Computed properties of CsNa2Au3Bi2 (R-3m)

This crystal was derived from CsRb2Au3As2 (R-3m; itself a constructed crystal) by replacing As by Bi, then replacing Rb by Na.

We optimised the atoms and lattice with plane-wave r2SCAN in our DFT code, keeping the symmetry. We then ran the hybrid HSE06 (our DFT code) and the hybrid HISS+SOC (our DFT code) on the result. For comparison we relaxed it with PBEsol (our DFT code).

Computing times, on virtual CPUs of a shared AMD EPYC server
Method | k-points | One run
r2SCAN (our DFT code) | 5×5×5 | 56 s on 1 CPU
PBEsol (our DFT code) | 5×5×5 | 28 s on 1 CPU
LAK (VASP) | 5×5×5 | not given
HSE06 (our DFT code) | 3×3×3 | 59 s on 1 CPU
HISS+SOC (our DFT code) | 3×3×3 | 3.4 min on 4 CPUs
One run is the wall time to compute the 8-atom cell from scratch, at fixed geometry with those k-points, plus any analysis of its bands, orbitals and charges, which differs between methods.

HISS is a doubly range-separated hybrid on PBE, with exact exchange only at middle range. A review of the runs doubts the band gap from HISS+SOC (our DFT code), as the k-points may have missed a band edge, or a crossing of bands.

data_CsNa2Au3Bi2
_symmetry_space_group_name_H-M 'R-3m'
_symmetry_Int_Tables_number 166
_cell_length_a 5.867
_cell_length_b 5.867
_cell_length_c 24.8
_cell_angle_alpha 90
_cell_angle_beta 90
_cell_angle_gamma 120
loop_
_atom_site_label
_atom_site_fract_x
_atom_site_fract_y
_atom_site_fract_z
Bi1 0 0 0.2568
Na1 0 0 0.4361
Cs1 0 0 0
Au1 0 0.5 0.5

Property | Method and value
Band gap (eV) | r2SCAN gives 0.28, HSE06 gives 0.44, PBEsol gives 0.00, HISS+SOC gives 0.05
Formation energy (eV/atom) | r2SCAN gives −0.390, PBEsol gives −0.299
Volume per atom (Å³) | r2SCAN gives 30.80, PBEsol gives 28.45
Bulk modulus (GPa) | PBEsol gives 21
Shear modulus (GPa) | PBEsol gives 12
Debye temperature from elasticity (K) | PBEsol gives 125
Highest TO phonon at Γ (cm⁻¹) | PBEsol gives 169

The r2SCAN gap is so narrow that the bands may be crossed or inverted. LAK in the program VASP disagrees on the band gap, giving 0.77 eV. The machine-learned potential SevenNet-l3i5 has no result, as it relaxes the crystal to another structure.

At 0 K, PBEsol finds no imaginary vibration at the zone centre.